Relaxed structures from a DFT study of F on O's site in amorphous In-Ga oxide (In:Ga = 1:2)

They can include metastable forms and reference structures, such as a clean host or a free molecule. Learned potentials proposed many of the starting structures, and made any amorphous part.

A periodic cell (FGa48In24O107, charge +1), relaxed in r2SCAN:
180
Lattice="13.0655 0 0 0 13.0655 0 0 0 13.0655" pbc="T T T"
O 11.893 0.276 0.006
O 4.275 7.649 0.103
O 7.331 8.914 0.247
Ga 1.842 10.032 0.414
O 7.454 4.104 0.511
O 12.238 8.048 0.471
Ga 7.528 2.263 0.583
O 3.869 2.599 0.698
O 9.326 1.961 0.904
O 1.217 0.741 0.952
O 2.85 5.65 1.123
Ga 0.889 5.261 1.242
F 11.642 5.388 1.179
O 6.595 6.565 1.343
O 11.318 10.975 1.323
In 3.329 0.444 1.379
O 1.871 8.489 1.446
O 7.872 12.145 1.371
Ga 12.783 12.286 1.437
O 11.763 2.521 1.79
Ga 3.265 3.911 1.801
Ga 3.353 7.41 1.798
O 1.319 11.253 1.797
O 1.432 3.662 1.919
Ga 7.537 5.165 2.021
O 5.575 9.422 2.047
Ga 9.518 11.311 2.016
Ga 7.229 8.475 2.072
O 6.614 1.748 2.169
Ga 12.861 8.051 2.244
O 4.968 12.386 2.326
Ga 10.372 1.526 2.428
O 8.878 9.677 2.487
O 0.545 6.407 2.624
Ga 6.731 12.977 2.618
In 0.564 1.998 2.736
O 9.213 5.123 2.772
O 11.081 7.603 2.891
O 10.057 12.814 2.923
Ga 10.855 5.8 2.986
O 12.719 0.061 3.073
Ga 4.819 10.672 3.118
O 2.616 1.064 3.263
O 4.216 6.912 3.253
O 4.177 3.643 3.389
Ga 5.889 2.866 3.495
O 7.919 7.542 3.503
O 0.131 9.308 3.529
Ga 1.557 10.495 3.466
O 6.864 4.39 3.582
Ga 9.586 8.419 3.798
O 11.865 4.718 4.022
O 3.254 10.168 3.958
O 10.084 2.078 4.19
O 7.607 12.694 4.179
In 0.606 5.75 4.619
O 12.776 2.091 4.734
In 8.256 5.596 4.736
O 5.508 1.659 4.848
O 1.69 4.032 4.798
O 5.572 10.965 4.755
Ga 13.045 0.169 4.9
In 9.574 0.213 4.96
Ga 3.956 6.996 5.014
O 10.23 9.711 4.986
O 0.883 11.412 4.979
In 3.442 0.823 5.119
Ga 11.191 3.342 5.083
Ga 3.469 4.034 5.108
O 9.834 6.929 5.131
In 12.151 10.261 5.108
O 2.13 7.116 5.268
Ga 7.15 11.473 5.54
O 9.566 4.245 5.792
O 4.449 5.36 5.906
O 11.609 12.439 5.852
O 1.422 0.631 6.032
O 4.887 8.235 5.981
O 7.505 9.61 6.003
O 7.033 6.348 6.238
O 12.617 6.481 6.243
In 4.228 10.199 6.152
O 3.294 2.618 6.335
O 8.945 11.848 6.305
Ga 6.499 1.607 6.42
O 8.397 1.526 6.528
In 0.979 2.73 6.493
O 3.731 12.348 6.536
Ga 10.779 6.748 6.645
Ga 6.623 8.101 6.573
O 12.056 3.521 6.801
O 6.835 3.568 6.792
O 12.93 9.374 6.795
O 6.56 12.671 6.895
In 1.406 7.928 7.008
In 9.302 9.855 6.953
Ga 8.679 3.323 7.06
In 1.726 11.777 7.062
Ga 5.907 5.142 7.161
O 2.504 9.788 7.325
O 1.443 4.683 7.552
O 10.371 8.216 7.723
Ga 11.617 12.339 7.803
O 5.416 1.479 7.907
Ga 12.793 5.324 7.885
Ga 5.007 12.585 8.02
O 10.946 5.625 8.096
O 5.052 10.641 8.113
In 8.467 12.994 8.063
Ga 3.921 2.465 8.151
O 10.811 10.7 8.227
O 10.537 0.647 8.278
O 3.056 7.24 8.32
Ga 11.908 9.104 8.28
O 6.944 8.288 8.378
O 0.246 12.065 8.401
O 0.398 1.98 8.501
O 4.219 4.253 8.566
Ga 2.729 5.445 8.641
O 0.198 7.14 8.615
In 11.507 2.555 8.663
O 9.516 3.263 8.717
O 3.025 1.001 8.767
O 6.445 5.659 8.862
O 8.232 11.078 8.936
In 3.233 9.091 9.423
O 7.728 1.094 9.633
Ga 7.564 7.073 9.641
In 6.509 10.042 9.569
Ga 1.56 1.345 9.732
O 12.376 4.345 9.722
O 12.665 9.376 9.916
O 5.333 12.652 9.884
Ga 10.844 5.605 9.962
O 2.461 10.958 10.039
O 9.087 6.134 10.107
Ga 8.796 2.454 10.217
O 1.998 5.286 10.313
In 9.746 10.61 10.314
In 5.7 4.458 10.357
Ga 0.313 7.705 10.379
In 0.393 11.288 10.44
O 8.168 8.843 10.548
Ga 6.161 1.071 10.601
O 11.402 11.911 10.581
O 4.987 2.487 10.71
O 4.869 9.388 10.709
O 0.91 0.202 10.994
O 7.609 3.593 10.974
O 11.832 6.878 10.983
O 2.08 2.662 11.052
Ga 0.7 4.133 11.085
O 1.971 8.071 11.067
O 10.282 1.828 11.158
In 3.998 11.718 11.249
O 6.821 6.481 11.412
Ga 10.628 0.053 11.708
O 9.073 12.121 11.8
O 10.559 4.763 11.925
Ga 3.64 2.224 11.959
O 4.539 5.182 11.961
In 8.486 5.244 11.982
In 2.729 6.338 11.993
O 10.269 9.498 12.022
O 6.125 11.286 12.015
O 12.836 2.844 12.103
Ga 8.73 8.454 12.265
O 3.709 0.407 12.364
O 6.907 1.027 12.382
Ga 0.415 1.18 12.449
O 0.716 5.479 12.517
O 0.328 10.481 12.484
Ga 7.472 12.301 12.647
Ga 11.255 6.583 12.719
Ga 5.655 6.402 12.847
In 5.33 9.551 12.916
In 10.959 2.984 12.955
O 9.442 6.921 13.005
Ga 11.749 9.779 13.018
O 3.486 10.647 13.039

A periodic cell (FGa48In24O107, charge +1), relaxed in HSE06:
180
Lattice="13.0655 0 0 0 13.0655 0 0 0 13.0655" pbc="T T T"
O 4.282 7.655 0.104
O 7.319 8.9 0.24
Ga 1.827 10.022 0.399
O 7.489 4.099 0.508
O 12.207 8.05 0.483
Ga 7.541 2.261 0.596
O 3.86 2.604 0.698
O 1.235 0.762 0.948
O 9.333 1.964 0.923
O 2.863 5.645 1.126
F 11.635 5.4 1.174
Ga 0.91 5.26 1.255
O 6.592 6.555 1.34
O 11.297 10.977 1.304
In 3.34 0.47 1.391
O 1.863 8.482 1.434
O 7.874 12.157 1.38
Ga 12.761 12.277 1.434
O 11.765 2.508 1.777
Ga 3.269 3.907 1.813
Ga 3.35 7.413 1.787
O 1.287 11.242 1.774
O 1.442 3.67 1.953
Ga 7.543 5.165 2.013
Ga 9.511 11.314 2.018
Ga 7.234 8.487 2.072
O 5.593 9.449 2.051
O 6.615 1.753 2.177
Ga 12.861 8.048 2.241
O 4.969 12.395 2.342
Ga 10.381 1.52 2.433
O 8.883 9.678 2.483
O 0.542 6.405 2.628
Ga 6.73 12.983 2.624
In 0.565 1.988 2.713
O 9.211 5.151 2.778
O 11.091 7.595 2.912
O 10.056 12.811 2.93
Ga 10.864 5.794 2.972
O 12.724 0.06 3.061
Ga 4.823 10.681 3.13
O 2.628 1.063 3.27
O 4.187 6.948 3.263
O 4.185 3.656 3.398
Ga 1.555 10.507 3.447
Ga 5.895 2.874 3.504
O 7.925 7.553 3.497
O 0.137 9.313 3.515
O 6.882 4.387 3.575
Ga 9.591 8.416 3.791
O 3.247 10.2 3.946
O 11.863 4.728 4.026
O 10.105 2.06 4.197
O 7.602 12.685 4.183
In 0.605 5.763 4.625
O 12.797 2.095 4.71
In 8.267 5.607 4.731
O 1.692 4.063 4.827
O 5.57 10.95 4.773
Ga 13.04 0.177 4.889
O 5.509 1.671 4.855
In 9.562 0.208 4.956
Ga 3.952 7.006 5.024
O 10.254 9.72 4.963
O 0.875 11.413 4.966
In 3.439 0.828 5.125
Ga 11.194 3.344 5.072
Ga 3.469 4.042 5.114
In 12.173 10.249 5.099
O 9.812 6.954 5.161
O 2.129 7.114 5.301
Ga 7.141 11.479 5.555
O 9.558 4.237 5.779
O 11.613 12.444 5.845
O 4.453 5.365 5.908
O 1.416 0.629 6.024
O 4.89 8.245 5.983
O 7.515 9.618 6.028
O 7.029 6.349 6.221
O 12.616 6.471 6.244
In 4.232 10.204 6.174
O 3.287 2.618 6.324
O 8.944 11.854 6.307
Ga 6.499 1.611 6.425
O 8.395 1.524 6.529
In 0.974 2.73 6.482
O 3.723 12.359 6.54
Ga 10.792 6.756 6.649
Ga 6.628 8.101 6.564
O 12.052 3.503 6.782
O 6.84 3.567 6.802
O 12.936 9.36 6.783
In 9.336 9.86 6.906
O 6.568 12.687 6.9
In 1.425 7.942 7.03
In 1.72 11.777 7.038
Ga 8.682 3.319 7.053
Ga 5.92 5.146 7.154
O 2.511 9.803 7.336
O 1.438 4.662 7.573
O 10.392 8.236 7.708
Ga 11.62 12.345 7.789
O 5.402 1.483 7.897
Ga 12.804 5.333 7.888
Ga 5.014 12.597 8.024
Ga 3.911 2.473 8.137
O 10.96 5.63 8.097
O 5.082 10.668 8.094
In 8.472 12.995 8.065
O 10.8 10.714 8.213
O 10.541 0.645 8.281
Ga 11.907 9.148 8.267
O 3.051 7.246 8.354
O 6.933 8.259 8.371
O 0.244 12.034 8.382
O 0.385 1.971 8.487
In 11.507 2.561 8.631
O 4.205 4.25 8.575
O 0.235 7.112 8.614
O 9.521 3.245 8.709
Ga 2.718 5.442 8.654
O 3.013 1.032 8.774
O 6.438 5.646 8.863
O 8.219 11.103 8.966
In 3.214 9.071 9.481
In 6.511 10.011 9.522
O 7.72 1.098 9.626
Ga 7.564 7.056 9.638
Ga 1.544 1.353 9.728
O 12.367 4.332 9.723
O 12.694 9.366 9.886
O 5.308 12.674 9.895
Ga 10.851 5.598 9.962
O 9.095 6.125 10.097
O 2.459 10.933 10.083
Ga 8.794 2.448 10.213
O 2.002 5.255 10.327
In 9.719 10.622 10.325
In 5.694 4.449 10.351
Ga 0.312 7.693 10.366
In 0.389 11.285 10.435
O 8.157 8.841 10.533
Ga 6.162 1.075 10.608
O 11.391 11.887 10.589
O 4.993 2.49 10.741
O 4.886 9.41 10.696
O 0.889 0.2 10.976
O 7.609 3.603 10.95
O 11.846 6.859 10.989
O 2.06 2.636 11.079
Ga 0.687 4.122 11.095
O 1.968 8.031 11.071
O 10.251 1.81 11.185
In 4.005 11.717 11.263
O 6.841 6.488 11.413
Ga 10.629 0.04 11.713
O 9.073 12.114 11.823
O 10.551 4.753 11.934
O 4.556 5.212 11.941
Ga 3.633 2.206 11.962
In 8.487 5.235 11.966
In 2.731 6.309 11.993
O 10.256 9.486 12.003
O 12.818 2.827 12.097
O 6.094 11.315 12.07
Ga 8.711 8.446 12.246
O 3.704 0.398 12.384
O 6.925 1.037 12.383
Ga 0.426 1.174 12.444
O 0.74 5.452 12.532
O 0.313 10.447 12.462
Ga 11.238 6.589 12.715
Ga 7.468 12.309 12.659
Ga 5.667 6.424 12.837
In 10.953 2.973 12.95
In 5.327 9.563 12.927
O 9.43 6.918 12.977
Ga 11.729 9.776 13.007
O 3.472 10.619 13.024
O 11.911 0.256 13.063

A periodic cell (FGa48In24O107, charge -1), relaxed in r2SCAN:
180
Lattice="13.0655 0 0 0 13.0655 0 0 0 13.0655" pbc="T T T"
O 4.322 7.726 0.099
O 7.309 8.896 0.254
Ga 1.948 10.064 0.443
O 7.465 4.091 0.527
O 12.163 8.075 0.521
Ga 7.645 2.249 0.591
O 1.314 0.737 0.842
O 4.005 2.709 0.809
O 9.447 2.043 0.873
F 11.574 5.43 1.217
O 2.865 5.768 1.17
O 7.95 12.142 1.225
Ga 0.928 5.36 1.29
O 11.401 11.093 1.285
Ga 12.916 12.449 1.349
In 3.385 0.533 1.448
O 6.568 6.563 1.38
O 2.134 8.718 1.681
O 11.854 2.598 1.839
Ga 3.312 4.023 1.839
Ga 3.54 7.531 1.83
O 1.362 11.292 1.766
O 1.481 3.731 1.88
Ga 7.458 5.119 2.046
O 5.516 9.45 2.006
Ga 9.587 11.348 1.98
Ga 7.159 8.462 2.068
O 6.679 1.723 2.17
Ga 12.569 8.018 2.317
O 5.004 12.373 2.301
Ga 10.433 1.599 2.401
O 8.915 9.728 2.502
Ga 6.791 12.932 2.501
O 0.47 6.483 2.645
In 0.63 2.096 2.777
O 9.115 5.162 2.841
O 10.062 12.875 2.897
O 12.757 0.168 3.007
Ga 10.793 5.72 2.956
O 10.909 7.543 3.008
Ga 4.8 10.684 3.136
O 2.64 1.113 3.305
O 4.307 6.909 3.296
Ga 1.57 10.31 3.333
O 4.191 3.655 3.416
Ga 5.871 2.8 3.506
O 0.02 9.294 3.475
O 6.835 4.336 3.618
O 7.812 7.622 3.563
Ga 9.46 8.468 3.898
O 3.246 10.207 4.008
O 11.809 4.758 4.084
O 7.612 12.631 4.095
O 10.123 2.108 4.198
In 0.572 5.787 4.643
O 1.631 4.062 4.705
Ga 13.052 0.177 4.836
O 12.801 2.102 4.788
In 8.216 5.59 4.788
O 5.545 11.007 4.778
O 0.832 11.356 4.813
In 9.518 0.256 4.918
O 5.496 1.605 4.874
Ga 3.973 6.979 5.047
Ga 3.39 4.037 5.08
O 10.196 9.731 5.061
In 12.093 10.309 5.052
In 3.445 0.75 5.178
Ga 11.199 3.36 5.162
O 9.635 7.048 5.332
O 2.137 7.132 5.264
Ga 7.149 11.492 5.52
O 9.508 4.221 5.82
O 11.608 12.486 5.811
O 4.388 5.335 5.904
O 1.451 0.477 5.977
O 4.945 8.203 6.005
O 7.51 9.625 5.979
O 3.229 2.605 6.243
O 12.598 6.606 6.245
In 4.3 10.151 6.203
O 6.944 6.268 6.266
O 8.899 11.902 6.286
O 8.304 1.522 6.533
Ga 6.375 1.616 6.522
In 0.937 2.603 6.577
Ga 6.699 8.063 6.567
O 3.659 12.247 6.641
Ga 10.77 6.864 6.711
O 12.08 3.631 6.842
O -0.001 9.53 6.757
O 6.724 3.517 6.948
In 1.607 11.477 6.855
O 6.51 12.676 6.936
In 1.42 7.864 7.048
Ga 8.604 3.307 7.082
In 9.251 9.941 7.055
Ga 5.77 5.122 7.239
O 2.582 9.65 7.294
O 1.437 4.587 7.519
O 12.699 1.287 7.833
Ga 12.747 5.207 7.821
O 10.464 8.37 7.767
Ga 11.693 12.648 7.752
O 5.062 1.378 7.853
Ga 4.981 12.471 8.049
Ga 3.708 2.549 8.117
O 10.955 5.716 8.127
In 8.397 12.99 8.102
Ga 11.938 9.381 8.187
O 5.146 10.569 8.192
O 10.911 10.915 8.151
O 3.146 7.128 8.326
O 7.147 8.305 8.335
O 4.21 4.292 8.517
O 0.413 12.058 8.47
O 10.331 0.503 8.611
O 2.11 1.903 8.612
O 0.46 6.835 8.646
O 9.416 3.231 8.728
Ga 2.606 5.397 8.701
O 6.36 5.735 8.904
O 8.303 11.017 8.898
In 11.388 2.458 8.985
Ga 0.866 0.759 9.265
In 3.413 8.889 9.471
O 7.452 1.123 9.592
O 12.356 4.282 9.73
Ga 7.585 7.065 9.654
In 6.602 10.001 9.682
O 12.811 9.259 9.752
O 4.975 12.774 9.918
Ga 10.84 5.606 9.981
O 2.546 10.684 9.964
O 9.064 6.058 10.081
Ga 8.617 2.415 10.209
Ga 0.356 7.594 10.309
In 9.821 10.676 10.337
In 5.647 4.479 10.365
O 2.065 5.028 10.424
O 12.622 1.365 10.485
In 0.536 11.059 10.466
O 8.274 8.81 10.553
Ga 5.958 1.077 10.713
O 4.804 2.544 10.725
O 5.087 8.973 10.701
O 11.623 11.704 10.707
O 1.55 12.956 10.941
O 7.501 3.61 10.986
O 11.83 6.926 10.952
O 2.006 7.946 11.037
O 10.18 1.962 11.092
Ga 0.59 4.094 11.238
In 3.513 12.026 11.209
Ga 10.947 0.226 11.381
O 6.891 6.493 11.447
O 9.269 12.344 11.574
O 6.476 11.188 11.694
O 1.777 2.65 11.773
O 10.597 4.826 11.905
O 4.577 5.22 12.016
In 8.511 5.199 11.995
In 2.745 6.276 12.023
Ga 0.678 1.128 12.149
Ga 3.577 2.352 12.107
O 10.242 9.586 12.105
Ga 8.746 8.464 12.293
O 6.955 1.033 12.364
O 3.95 0.544 12.482
O 0.434 10.297 12.464
Ga 7.678 12.337 12.457
O 0.66 5.576 12.571
Ga 11.255 6.584 12.691
In 11.375 2.981 12.82
Ga 5.696 6.501 12.825
In 5.38 9.655 12.757
O 12.095 0.378 12.91
O 3.532 10.717 12.877
O 9.448 6.93 13.009
Ga 11.779 9.845 13.029

A periodic cell (FGa48In24O107, charge -1), relaxed in HSE06:
180
Lattice="13.0655 0 0 0 13.0655 0 0 0 13.0655" pbc="T T T"
O 4.326 7.729 0.111
O 7.307 8.891 0.248
Ga 1.936 10.04 0.422
O 7.476 4.097 0.526
O 12.149 8.074 0.525
Ga 7.639 2.256 0.594
O 1.318 0.736 0.848
O 3.981 2.691 0.817
O 9.429 2.04 0.871
F 11.563 5.446 1.22
O 2.88 5.737 1.187
O 7.948 12.153 1.228
Ga 0.939 5.35 1.323
O 11.388 11.092 1.269
Ga 12.908 12.429 1.336
O 6.567 6.565 1.377
In 3.385 0.53 1.455
O 2.095 8.67 1.623
O 1.347 11.273 1.737
O 11.85 2.562 1.802
Ga 3.516 7.516 1.82
O 1.478 3.729 1.939
Ga 3.305 3.994 1.864
Ga 7.466 5.131 2.039
O 5.555 9.499 2.001
Ga 9.586 11.358 1.977
Ga 7.168 8.484 2.066
O 6.673 1.733 2.174
Ga 12.601 8.025 2.311
O 5.004 12.385 2.315
Ga 10.415 1.607 2.385
O 8.925 9.739 2.493
Ga 6.788 12.942 2.5
In 0.616 2.053 2.73
O 0.476 6.482 2.664
O 9.114 5.199 2.844
O 10.057 12.883 2.894
O 12.772 0.136 3
Ga 10.792 5.747 2.964
O 10.934 7.562 3.005
Ga 4.806 10.693 3.146
O 2.65 1.105 3.302
O 4.284 6.968 3.308
Ga 1.558 10.357 3.334
O 4.2 3.669 3.434
Ga 5.881 2.814 3.516
O 0.03 9.314 3.465
O 6.852 4.344 3.61
O 7.826 7.646 3.556
Ga 9.477 8.477 3.881
O 3.236 10.232 3.969
O 11.81 4.767 4.068
O 7.601 12.633 4.095
O 10.134 2.103 4.19
In 0.568 5.792 4.657
Ga 13.046 0.187 4.83
O 12.82 2.105 4.75
O 1.642 4.095 4.759
In 8.225 5.604 4.787
O 5.544 10.984 4.798
O 0.825 11.361 4.827
In 9.507 0.264 4.903
O 5.498 1.625 4.883
O 10.212 9.741 5.043
Ga 11.203 3.369 5.139
Ga 3.4 4.055 5.1
Ga 3.972 6.999 5.059
In 12.111 10.293 5.061
In 3.441 0.773 5.175
O 9.662 7.04 5.309
O 2.141 7.116 5.305
Ga 7.14 11.505 5.53
O 9.501 4.217 5.803
O 11.61 12.495 5.8
O 4.409 5.349 5.912
O 1.451 0.488 5.961
O 4.947 8.215 6.02
O 7.517 9.64 6.023
O 3.232 2.61 6.242
O 12.595 6.59 6.25
O 6.966 6.288 6.269
In 4.321 10.163 6.25
O 8.896 11.921 6.273
O 8.305 1.529 6.532
Ga 6.38 1.632 6.525
In 0.928 2.611 6.558
Ga 6.698 8.077 6.586
O 3.671 12.278 6.634
Ga 10.776 6.87 6.706
O 13.054 9.49 6.75
O 12.086 3.635 6.804
In 1.629 11.508 6.84
O 6.74 3.529 6.945
O 6.519 12.703 6.935
In 9.283 9.974 7.026
Ga 8.618 3.307 7.077
In 1.434 7.881 7.066
Ga 5.796 5.133 7.234
O 2.572 9.682 7.258
O 1.421 4.556 7.557
O 10.455 8.383 7.744
Ga 11.698 12.654 7.734
O 12.698 1.299 7.831
Ga 12.735 5.195 7.815
O 5.076 1.405 7.863
Ga 4.99 12.506 8.05
Ga 3.698 2.555 8.111
O 10.954 5.729 8.126
O 10.929 10.918 8.114
In 8.403 12.995 8.095
Ga 11.934 9.377 8.181
O 5.179 10.622 8.189
O 3.124 7.133 8.377
O 7.077 8.287 8.368
O 0.424 12.061 8.448
O 4.183 4.288 8.546
O 10.333 0.5 8.587
O 2.13 1.858 8.601
O 0.469 6.825 8.638
O 9.425 3.214 8.723
Ga 2.575 5.388 8.73
O 6.358 5.708 8.912
O 8.316 11.024 8.896
In 11.388 2.435 9.008
Ga 0.867 0.75 9.252
O 7.465 1.111 9.602
In 3.381 8.831 9.581
O 12.325 4.265 9.721
Ga 7.571 7.056 9.663
O 12.82 9.242 9.736
In 6.601 10.002 9.671
O 4.953 12.795 9.926
Ga 10.833 5.593 9.979
O 2.533 10.641 9.989
O 9.06 6.062 10.077
Ga 8.623 2.413 10.207
Ga 0.347 7.573 10.301
In 9.798 10.684 10.348
In 5.637 4.464 10.366
O 2.018 5.013 10.445
O 12.628 1.332 10.476
O 8.269 8.823 10.544
In 0.521 11.05 10.451
Ga 5.967 1.074 10.713
O 5.09 9 10.715
O 11.607 11.696 10.666
O 4.821 2.539 10.766
O 1.55 12.927 10.928
O 7.505 3.613 10.973
O 11.839 6.896 10.961
O 10.189 1.947 11.081
O 1.987 7.899 11.068
In 3.504 12.01 11.201
Ga 0.553 4.058 11.276
Ga 10.959 0.215 11.379
O 6.896 6.503 11.451
O 9.28 12.339 11.596
O 6.487 11.19 11.699
O 1.788 2.616 11.764
O 10.57 4.831 11.909
O 4.58 5.247 11.993
In 8.502 5.201 11.985
In 2.723 6.225 12.042
Ga 0.693 1.099 12.14
Ga 3.573 2.316 12.116
O 10.242 9.577 12.088
Ga 8.736 8.467 12.278
O 6.954 1.034 12.367
O 0.419 10.285 12.446
O 3.929 0.514 12.497
Ga 7.681 12.343 12.462
O 0.685 5.553 12.611
Ga 11.235 6.586 12.692
In 11.425 3.006 12.786
Ga 5.696 6.517 12.823
In 5.388 9.668 12.768
O 12.127 0.331 12.886
O 3.522 10.694 12.856
O 9.435 6.935 12.991
Ga 11.77 9.835 13.024

A periodic cell (Ga48In24O108), relaxed in r2SCAN:
180
Lattice="13.0655 0 0 0 13.0655 0 0 0 13.0655" pbc="T T T"
Ga 11.832 9.893 0.021
O 4.319 7.679 0.1
O 7.313 8.808 0.296
O 7.533 4.012 0.498
Ga 1.999 10.086 0.49
Ga 7.586 2.175 0.619
O 12.186 8.133 0.55
O 1.29 0.508 0.714
O 4.074 2.689 0.888
O 9.396 1.941 0.967
O 11.773 5.34 1.114
O 2.784 5.722 1.081
Ga 0.652 5.222 1.162
O 11.572 11.369 1.157
O 7.999 12.155 1.293
O 6.513 6.417 1.368
In 3.363 0.503 1.483
Ga 0.074 12.408 1.549
O 2.132 8.726 1.712
O 1.421 3.66 1.771
Ga 3.24 4.023 1.795
Ga 3.426 7.417 1.783
O 11.818 2.651 1.891
O 1.548 11.279 1.918
Ga 7.503 5.012 2.022
Ga 6.95 8.211 2.025
O 5.494 9.416 2.002
Ga 9.726 11.431 1.995
O 6.65 1.684 2.192
Ga 12.628 7.959 2.335
O 4.997 12.334 2.343
O 9.425 9.725 2.356
Ga 10.466 1.595 2.512
O 0.63 6.471 2.58
Ga 6.786 12.899 2.566
O 9.159 5.173 2.792
Ga 10.909 5.585 2.755
In 0.602 2.313 3.038
O 10.174 12.886 2.997
O 12.861 0.3 3.079
O 11.018 7.41 3.078
O 4.299 6.912 3.247
Ga 4.813 10.629 3.172
O 2.619 1.156 3.31
O 4.172 3.705 3.376
Ga 1.637 10.185 3.417
Ga 5.828 2.808 3.486
O 7.882 7.692 3.477
O 0.026 9.282 3.494
O 6.881 4.29 3.607
Ga 9.581 8.486 3.795
O 11.854 4.708 4.056
O 3.3 10.097 4.108
O 7.665 12.615 4.13
O 10.131 2.123 4.272
O 1.601 4.04 4.598
In 0.576 5.825 4.587
In 8.273 5.654 4.718
O 5.484 1.589 4.849
O 5.567 11.017 4.795
Ga 0.018 0.169 4.911
O 12.759 2.107 4.937
O 0.867 11.344 4.85
In 9.552 0.259 4.998
Ga 3.369 4.07 5.023
Ga 3.984 7.014 5.004
O 10.229 9.729 5.079
In 12.12 10.306 5.091
In 3.446 0.749 5.176
Ga 11.188 3.417 5.218
O 2.14 7.167 5.238
O 9.56 7.165 5.357
Ga 7.178 11.475 5.543
O 9.522 4.28 5.797
O 4.354 5.362 5.875
O 11.645 12.493 5.891
O 1.473 0.505 6.032
O 4.974 8.201 5.997
O 7.526 9.638 6.009
O 3.227 2.642 6.194
O 6.943 6.269 6.184
O 12.587 6.642 6.191
In 4.33 10.146 6.236
O 8.936 11.886 6.336
O 8.324 1.52 6.52
Ga 6.399 1.589 6.481
In 0.953 2.655 6.636
Ga 6.736 8.056 6.564
Ga 10.757 6.931 6.66
O 3.677 12.251 6.655
O 0.026 9.586 6.828
O 6.724 3.505 6.881
O 12.076 3.669 6.91
In 1.625 11.489 6.908
O 6.542 12.671 6.944
Ga 8.591 3.33 7.011
In 1.438 7.903 7.027
In 9.28 9.927 7.075
Ga 5.803 5.125 7.175
O 1.431 4.73 7.409
O 2.611 9.672 7.359
O 5.092 1.37 7.825
Ga 12.733 5.334 7.789
O 10.497 8.396 7.79
Ga 11.721 12.661 7.839
O 12.719 1.329 7.95
Ga 3.78 2.573 8.034
O 10.908 5.779 8.068
Ga 5.011 12.466 8.058
In 8.422 12.98 8.12
O 5.181 10.576 8.221
O 3.126 7.173 8.298
O 7.21 8.302 8.33
Ga 11.979 9.358 8.261
O 10.944 10.922 8.271
O 4.301 4.306 8.412
Ga 2.727 5.406 8.538
O 0.446 12.119 8.513
O 10.343 0.568 8.604
O 2.149 2.061 8.565
O 0.308 7.055 8.617
O 9.405 3.289 8.655
In 11.393 2.605 8.939
O 6.412 5.737 8.851
O 8.343 11.023 8.969
Ga 0.932 0.926 9.289
In 3.394 8.901 9.505
O 7.468 1.128 9.576
O 12.376 4.48 9.639
Ga 7.608 7.064 9.669
In 6.641 9.973 9.705
Ga 10.865 5.702 9.928
O 12.686 9.344 9.931
O 4.978 12.79 9.931
O 2.524 10.7 10.042
Ga 8.607 2.471 10.109
O 9.086 6.038 10.099
O 2.216 4.933 10.225
In 5.672 4.502 10.326
Ga 0.299 7.649 10.361
In 9.926 10.745 10.35
O 13.041 2.165 10.488
In 0.524 11.147 10.504
O 8.268 8.752 10.613
Ga 5.989 1.086 10.7
O 4.838 2.547 10.729
O 5.092 8.949 10.692
O 11.662 11.979 10.744
O 1.492 0.02 10.882
Ga 0.782 3.935 10.859
O 10.173 2.037 11.002
O 7.495 3.601 10.957
O 11.803 6.925 11.035
O 1.984 7.861 11.048
In 3.523 12.05 11.237
O 6.837 6.39 11.421
Ga 10.767 0.323 11.495
O 9.234 12.35 11.65
O 6.473 11.14 11.738
O 10.601 4.665 11.902
O 1.9 2.741 11.977
O 4.538 5.123 11.995
In 8.521 5.18 11.97
In 2.673 6.117 11.963
O 10.277 9.673 12.14
Ga 0.742 1.244 12.155
Ga 3.691 2.387 12.175
O 6.934 0.987 12.378
O 0.693 5.25 12.355
Ga 8.808 8.49 12.354
O 3.936 0.546 12.521
O 0.492 10.39 12.52
Ga 7.637 12.284 12.535
O 11.983 1.038 12.716
Ga 5.634 6.421 12.796
Ga 11.287 6.502 12.779
In 5.378 9.594 12.762
O 3.566 10.717 12.882
In 11.013 2.962 13.009
O 9.471 6.886 12.977
